Relaxed structures from a DFT study of SiMe3Cl adsorbed on bare α-quartz SiO2(0001), closed by siloxane bridges

They can include metastable forms and reference structures, such as a clean host or a free molecule. Learned potentials proposed many of the starting structures, and made any amorphous part.

A slab (C3ClH23O77Si36), relaxed in r2SCAN+rVV10 with the first 56 atoms held:
140
Lattice="12.8783 0 0 -6.4392 11.153 0 0 0 29" pbc="T T F"
O 4.898 0.035 5
H 0.004 0.703 5.009
O 0.299 1.628 5
H 8.283 2.296 5.009
O 8.578 3.221 5
H 3.683 3.89 5.009
O 3.978 4.815 5
H -0.916 5.483 5.009
O -0.621 6.408 5
H 7.363 7.076 5.009
O 7.658 8.001 5
H 2.764 8.669 5.009
O 3.058 9.595 5
H -1.836 10.263 5.009
H 6.634 0.006 5.192
H 2.035 1.599 5.192
H 10.314 3.192 5.192
H 5.714 4.786 5.192
H 1.115 6.379 5.192
H -3.485 7.972 5.192
H 4.794 9.565 5.192
O 7.541 0.274 5.441
O 2.942 1.867 5.441
O -1.658 3.46 5.441
O 6.621 5.053 5.441
O 2.022 6.647 5.441
O -2.578 8.24 5.441
O 5.701 9.833 5.441
Si 4.106 0.968 6.098
Si -0.493 2.562 6.098
Si 7.786 4.155 6.098
Si 3.187 5.748 6.098
Si -1.413 7.341 6.098
Si 6.866 8.935 6.098
Si 2.267 10.528 6.098
O 9.677 0.513 6.697
O 5.077 2.107 6.697
O 0.478 3.7 6.697
O 8.757 5.293 6.697
O 4.157 6.887 6.697
O -0.442 8.48 6.697
O -5.042 10.073 6.697
O -0.869 1.538 7.291
O 7.41 3.131 7.291
O 2.81 4.724 7.291
O -1.789 6.317 7.291
O 6.49 7.911 7.291
O 1.891 9.504 7.291
O -2.709 11.097 7.291
Si 10.744 0.739 7.89
Si 6.144 2.333 7.89
Si 1.545 3.926 7.89
Si -3.054 5.519 7.89
Si 5.224 7.113 7.89
Si 0.625 8.706 7.89
Si -3.974 10.299 7.89
O 6.542 0.881 8.459
O 1.944 2.475 8.461
O 10.225 4.066 8.454
O 5.621 5.66 8.458
O 1.033 7.255 8.454
O -3.574 8.846 8.456
O 4.707 10.441 8.459
O 10.146 1.572 9.13
O 5.551 3.167 9.133
O 0.953 4.763 9.132
O -3.643 6.354 9.135
O 4.635 7.949 9.134
O 0.033 9.54 9.134
O -4.563 11.134 9.134
Si 1.863 1.481 9.722
Si 10.139 3.072 9.714
Si 5.537 4.667 9.719
Si 0.945 6.264 9.716
Si -3.656 7.855 9.718
Si 4.623 9.448 9.72
Si 0.021 11.04 9.719
O 7.705 0.241 10.688
O 0.553 1.583 10.673
O 3.108 1.834 10.692
O 8.823 3.184 10.659
O -1.497 3.417 10.685
O 4.228 4.771 10.671
O 6.782 5.019 10.689
O -0.37 6.384 10.659
O 2.188 6.613 10.689
O 7.909 7.963 10.667
O -2.415 8.213 10.691
O 3.311 9.554 10.671
O 5.865 9.803 10.692
O -1.289 11.143 10.671
Si 7.833 0.319 12.303
Si 0.508 1.431 12.299
Si 3.232 1.91 12.308
Si 8.788 3.03 12.283
Si -1.359 3.502 12.301
Si 4.185 4.619 12.297
Si 6.91 5.097 12.303
Si -0.409 6.213 12.284
Si 2.311 6.691 12.305
Si 7.867 7.807 12.292
Si -2.286 8.281 12.306
Si 3.268 9.399 12.295
Si 5.992 9.878 12.307
Si -1.331 10.99 12.296
O 8.865 1.478 12.699
O 4.264 3.067 12.711
O -0.318 4.658 12.667
O 7.942 6.254 12.699
O 3.343 7.848 12.709
O -1.256 9.439 12.712
O -5.853 11.032 12.713
O -1.76 6.861 12.85
O 3.763 0.494 12.859
O 6.38 0.597 12.936
O -0.843 2.082 12.852
O 1.779 2.189 12.939
O 7.447 3.685 12.859
O 10.06 3.789 12.923
O 2.841 5.276 12.859
O 5.458 5.375 12.938
O 0.857 6.975 12.93
O 6.52 8.46 12.856
O -3.74 8.559 12.939
O 1.924 10.058 12.858
O 4.539 10.156 12.939
H 9.378 5.47 14.754
H 9.562 2.247 15.174
C 9.313 5.548 15.839
Cl -0.736 4.107 15.951
H 8.256 5.572 16.12
H -3.116 6.499 16.135
C 9.43 2.479 16.231
H 8.359 2.47 16.452
Si 10.179 4.126 16.663
H 9.901 1.68 16.805
C 10.268 4.359 18.506
H -2.126 5.303 18.76
H 9.263 4.369 18.937
H -2.049 3.552 18.978

A slab (C3ClH23O77Si36), relaxed in r2SCAN+rVV10 with the first 56 atoms held:
140
Lattice="12.8783 0 0 -6.4392 11.153 0 0 0 29" pbc="T T F"
O 4.898 0.035 5
H 0.004 0.703 5.009
O 0.299 1.628 5
H 8.283 2.296 5.009
O 8.578 3.221 5
H 3.683 3.89 5.009
O 3.978 4.815 5
H -0.916 5.483 5.009
O -0.621 6.408 5
H 7.363 7.076 5.009
O 7.658 8.001 5
H 2.764 8.669 5.009
O 3.058 9.595 5
H -1.836 10.263 5.009
H 6.634 0.006 5.192
H 2.035 1.599 5.192
H 10.314 3.192 5.192
H 5.714 4.786 5.192
H 1.115 6.379 5.192
H -3.485 7.972 5.192
H 4.794 9.565 5.192
O 7.541 0.274 5.441
O 2.942 1.867 5.441
O -1.658 3.46 5.441
O 6.621 5.053 5.441
O 2.022 6.647 5.441
O -2.578 8.24 5.441
O 5.701 9.833 5.441
Si 4.106 0.968 6.098
Si -0.493 2.562 6.098
Si 7.786 4.155 6.098
Si 3.187 5.748 6.098
Si -1.413 7.341 6.098
Si 6.866 8.935 6.098
Si 2.267 10.528 6.098
O 9.677 0.513 6.697
O 5.077 2.107 6.697
O 0.478 3.7 6.697
O 8.757 5.293 6.697
O 4.157 6.887 6.697
O -0.442 8.48 6.697
O -5.042 10.073 6.697
O -0.869 1.538 7.291
O 7.41 3.131 7.291
O 2.81 4.724 7.291
O -1.789 6.317 7.291
O 6.49 7.911 7.291
O 1.891 9.504 7.291
O -2.709 11.097 7.291
Si 10.744 0.739 7.89
Si 6.144 2.333 7.89
Si 1.545 3.926 7.89
Si -3.054 5.519 7.89
Si 5.224 7.113 7.89
Si 0.625 8.706 7.89
Si -3.974 10.299 7.89
O 6.546 0.881 8.458
O 1.944 2.474 8.46
O 10.222 4.066 8.457
O 5.622 5.66 8.458
O 1.032 7.255 8.454
O -3.574 8.845 8.451
O 4.707 10.441 8.459
O 10.144 1.572 9.13
O 5.551 3.167 9.133
O 0.955 4.763 9.133
O -3.646 6.354 9.134
O 4.636 7.949 9.135
O 0.037 9.541 9.135
O -4.561 11.133 9.136
Si 1.864 1.481 9.721
Si 10.136 3.071 9.716
Si 5.539 4.667 9.718
Si 0.947 6.264 9.717
Si -3.658 7.855 9.714
Si 4.623 9.448 9.72
Si 0.026 11.042 9.719
O 7.708 0.245 10.691
O 0.554 1.583 10.673
O 3.109 1.835 10.691
O 8.826 3.18 10.669
O -1.495 3.414 10.684
O 4.229 4.772 10.67
O 6.784 5.017 10.688
O -0.367 6.383 10.661
O 2.19 6.614 10.69
O 7.91 7.966 10.665
O -2.414 8.213 10.683
O 3.311 9.554 10.67
O 5.866 9.803 10.692
O -1.287 11.148 10.669
Si 7.835 0.321 12.306
Si 0.511 1.433 12.298
Si 3.235 1.911 12.307
Si 8.793 3.031 12.295
Si -1.36 3.502 12.298
Si 4.187 4.62 12.296
Si 6.912 5.096 12.302
Si -0.404 6.211 12.286
Si 2.314 6.692 12.306
Si 7.868 7.808 12.289
Si -2.284 8.282 12.296
Si 3.269 9.4 12.295
Si 5.993 9.879 12.307
Si -1.328 10.993 12.293
O 8.866 1.479 12.711
O 4.266 3.068 12.71
O -0.315 4.655 12.665
O 7.945 6.256 12.696
O 3.346 7.849 12.709
O -1.253 9.438 12.702
O -5.852 11.034 12.713
O -1.756 6.864 12.845
O 3.764 0.494 12.857
O 6.381 0.596 12.937
O -0.837 2.087 12.857
O 1.782 2.189 12.939
O 7.448 3.686 12.861
O 10.066 3.792 12.929
O 2.842 5.276 12.858
O 5.46 5.377 12.935
O 0.859 6.979 12.93
O 6.524 8.463 12.857
O -3.735 8.557 12.935
O 1.924 10.058 12.858
O 4.54 10.157 12.938
H -3.309 6.014 14.742
H -0.933 8.244 15.114
C -3.413 6.039 15.826
Cl -0.37 5.143 15.973
H 8.682 6.759 16.079
H 9.135 5.051 16.154
C -1.219 8.197 16.165
H -2 8.942 16.34
Si -1.81 6.499 16.642
H -0.345 8.48 16.756
C -1.915 6.322 18.49
H -2.215 5.311 18.772
H -2.652 7.019 18.897
H -0.954 6.534 18.962

A slab (C3ClH23O77Si36), relaxed in r2SCAN+rVV10 with the first 56 atoms held:
140
Lattice="12.8783 0 0 -6.4392 11.153 0 0 0 29" pbc="T T F"
O 4.898 0.035 5
H 0.004 0.703 5.009
O 0.299 1.628 5
H 8.283 2.296 5.009
O 8.578 3.221 5
H 3.683 3.89 5.009
O 3.978 4.815 5
H -0.916 5.483 5.009
O -0.621 6.408 5
H 7.363 7.076 5.009
O 7.658 8.001 5
H 2.764 8.669 5.009
O 3.058 9.595 5
H -1.836 10.263 5.009
H 6.634 0.006 5.192
H 2.035 1.599 5.192
H 10.314 3.192 5.192
H 5.714 4.786 5.192
H 1.115 6.379 5.192
H -3.485 7.972 5.192
H 4.794 9.565 5.192
O 7.541 0.274 5.441
O 2.942 1.867 5.441
O -1.658 3.46 5.441
O 6.621 5.053 5.441
O 2.022 6.647 5.441
O -2.578 8.24 5.441
O 5.701 9.833 5.441
Si 4.106 0.968 6.098
Si -0.493 2.562 6.098
Si 7.786 4.155 6.098
Si 3.187 5.748 6.098
Si -1.413 7.341 6.098
Si 6.866 8.935 6.098
Si 2.267 10.528 6.098
O 9.677 0.513 6.697
O 5.077 2.107 6.697
O 0.478 3.7 6.697
O 8.757 5.293 6.697
O 4.157 6.887 6.697
O -0.442 8.48 6.697
O -5.042 10.073 6.697
O -0.869 1.538 7.291
O 7.41 3.131 7.291
O 2.81 4.724 7.291
O -1.789 6.317 7.291
O 6.49 7.911 7.291
O 1.891 9.504 7.291
O -2.709 11.097 7.291
Si 10.744 0.739 7.89
Si 6.144 2.333 7.89
Si 1.545 3.926 7.89
Si -3.054 5.519 7.89
Si 5.224 7.113 7.89
Si 0.625 8.706 7.89
Si -3.974 10.299 7.89
O 6.552 0.882 8.454
O 1.945 2.473 8.456
O 10.226 4.068 8.459
O 5.622 5.66 8.457
O 1.025 7.255 8.46
O -3.573 8.846 8.453
O 4.703 10.44 8.458
O 10.155 1.575 9.134
O 5.551 3.166 9.133
O 0.956 4.761 9.134
O -3.652 6.352 9.13
O 4.631 7.947 9.133
O 0.033 9.543 9.132
O -4.563 11.134 9.135
Si 1.863 1.482 9.718
Si 10.142 3.075 9.72
Si 5.539 4.666 9.718
Si 0.943 6.261 9.721
Si -3.659 7.852 9.713
Si 4.618 9.446 9.719
Si 0.024 11.044 9.716
O 5.149 0.012 10.659
O 7.707 0.239 10.689
O 0.55 1.589 10.667
O 3.104 1.84 10.691
O 8.83 3.18 10.669
O -1.494 3.429 10.691
O 4.229 4.771 10.67
O 6.785 5.02 10.687
O -0.367 6.363 10.672
O 2.188 6.614 10.692
O 7.903 7.965 10.657
O -2.416 8.197 10.684
O 3.308 9.551 10.671
O 5.862 9.799 10.689
Si 7.83 0.318 12.305
Si 0.508 1.435 12.292
Si 3.233 1.908 12.306
Si 8.788 3.026 12.294
Si -1.367 3.505 12.307
Si 4.188 4.617 12.295
Si 6.913 5.098 12.301
Si -0.412 6.211 12.298
Si 2.312 6.69 12.307
Si 7.868 7.81 12.28
Si -2.279 8.282 12.299
Si 3.265 9.399 12.296
Si 5.99 9.877 12.302
Si -1.33 10.993 12.284
O 8.862 1.475 12.708
O 4.263 3.066 12.711
O -0.334 4.659 12.712
O 7.946 6.258 12.695
O 3.343 7.847 12.711
O -1.237 9.437 12.665
O -5.856 11.034 12.7
O 3.759 0.487 12.85
O 6.376 0.602 12.93
O -0.839 2.087 12.856
O 1.78 2.186 12.938
O 7.443 3.685 12.857
O 10.058 3.784 12.938
O 2.843 5.274 12.858
O 5.46 5.377 12.934
O -1.763 6.862 12.851
O 0.859 6.969 12.938
O 6.527 8.465 12.857
O -3.738 8.569 12.92
O 1.921 10.056 12.858
O 4.538 10.155 12.937
H -4.461 10.193 14.773
H 8.714 6.948 15.135
Cl -1.66 8.886 15.944
C -4.535 10.239 15.859
H -5.594 10.216 16.134
H 2.316 0.044 16.183
C 8.561 7.166 16.192
H 7.488 7.122 16.399
Si -3.623 8.829 16.654
H 9.048 6.374 16.764
C -3.546 9.03 18.501
H -3.093 9.984 18.775
H -4.551 8.998 18.929
H -2.959 8.233 18.96

A slab (C3ClH23O77Si36), relaxed in r2SCAN+rVV10 with the first 56 atoms held:
140
Lattice="12.8783 0 0 -6.4392 11.153 0 0 0 29" pbc="T T F"
O 4.898 0.035 5
H 0.004 0.703 5.009
O 0.299 1.628 5
H 8.283 2.296 5.009
O 8.578 3.221 5
H 3.683 3.89 5.009
O 3.978 4.815 5
H -0.916 5.483 5.009
O -0.621 6.408 5
H 7.363 7.076 5.009
O 7.658 8.001 5
H 2.764 8.669 5.009
O 3.058 9.595 5
H -1.836 10.263 5.009
H 6.634 0.006 5.192
H 2.035 1.599 5.192
H 10.314 3.192 5.192
H 5.714 4.786 5.192
H 1.115 6.379 5.192
H -3.485 7.972 5.192
H 4.794 9.565 5.192
O 7.541 0.274 5.441
O 2.942 1.867 5.441
O -1.658 3.46 5.441
O 6.621 5.053 5.441
O 2.022 6.647 5.441
O -2.578 8.24 5.441
O 5.701 9.833 5.441
Si 4.106 0.968 6.098
Si -0.493 2.562 6.098
Si 7.786 4.155 6.098
Si 3.187 5.748 6.098
Si -1.413 7.341 6.098
Si 6.866 8.935 6.098
Si 2.267 10.528 6.098
O 9.677 0.513 6.697
O 5.077 2.107 6.697
O 0.478 3.7 6.697
O 8.757 5.293 6.697
O 4.157 6.887 6.697
O -0.442 8.48 6.697
O -5.042 10.073 6.697
O -0.869 1.538 7.291
O 7.41 3.131 7.291
O 2.81 4.724 7.291
O -1.789 6.317 7.291
O 6.49 7.911 7.291
O 1.891 9.504 7.291
O -2.709 11.097 7.291
Si 10.744 0.739 7.89
Si 6.144 2.333 7.89
Si 1.545 3.926 7.89
Si -3.054 5.519 7.89
Si 5.224 7.113 7.89
Si 0.625 8.706 7.89
Si -3.974 10.299 7.89
O 6.543 0.881 8.46
O 1.945 2.475 8.461
O 10.221 4.066 8.458
O 5.622 5.661 8.459
O 1.037 7.255 8.451
O -3.573 8.846 8.453
O 4.708 10.441 8.459
O 10.14 1.571 9.128
O 5.549 3.167 9.132
O 0.953 4.763 9.132
O -3.644 6.355 9.134
O 4.635 7.949 9.134
O 0.037 9.54 9.135
O -4.563 11.133 9.135
Si 1.864 1.48 9.722
Si 10.134 3.07 9.716
Si 5.537 4.666 9.718
Si 0.947 6.265 9.713
Si -3.657 7.856 9.716
Si 4.623 9.448 9.72
Si 0.025 11.04 9.721
O 7.707 0.244 10.691
O 0.554 1.583 10.674
O 3.11 1.832 10.692
O 8.824 3.179 10.668
O -1.497 3.408 10.684
O 4.227 4.772 10.671
O 6.782 5.015 10.688
O -0.37 6.39 10.653
O 2.188 6.611 10.69
O 7.91 7.967 10.666
O -2.415 8.216 10.688
O 3.311 9.553 10.67
O 5.865 9.803 10.692
O -1.286 11.141 10.673
Si 7.835 0.321 12.306
Si 0.511 1.432 12.3
Si 3.235 1.909 12.307
Si 8.792 3.03 12.293
Si -1.36 3.5 12.298
Si 4.186 4.619 12.296
Si 6.911 5.095 12.302
Si -0.407 6.211 12.276
Si 2.312 6.689 12.306
Si 7.867 7.807 12.289
Si -2.286 8.281 12.301
Si 3.268 9.399 12.295
Si 5.992 9.878 12.307
Si -1.329 10.989 12.297
O 8.866 1.479 12.71
O 4.266 3.067 12.709
O -0.313 4.656 12.652
O 7.943 6.254 12.694
O 3.342 7.848 12.71
O -1.255 9.436 12.713
O -5.853 11.032 12.713
O -1.757 6.859 12.844
O 3.764 0.492 12.859
O 6.381 0.595 12.939
O -0.837 2.086 12.858
O 1.783 2.188 12.939
O 7.447 3.686 12.862
O 10.065 3.793 12.927
O 2.841 5.275 12.859
O 5.459 5.376 12.935
O 0.855 6.974 12.929
O 6.522 8.461 12.857
O -3.738 8.554 12.94
O 1.923 10.057 12.857
O 4.539 10.155 12.938
H -3.339 5.911 14.716
H -0.82 7.796 15.248
C 9.409 5.849 15.796
Cl -0.564 4.569 15.963
H 8.96 4.879 16.023
H 8.705 6.629 16.101
C -1.044 7.689 16.31
H -1.699 8.514 16.603
Si -1.848 6.052 16.677
H -0.105 7.791 16.858
C -2.03 5.784 18.508
H -2.457 4.802 18.718
H -2.693 6.539 18.938
H -1.067 5.85 19.017
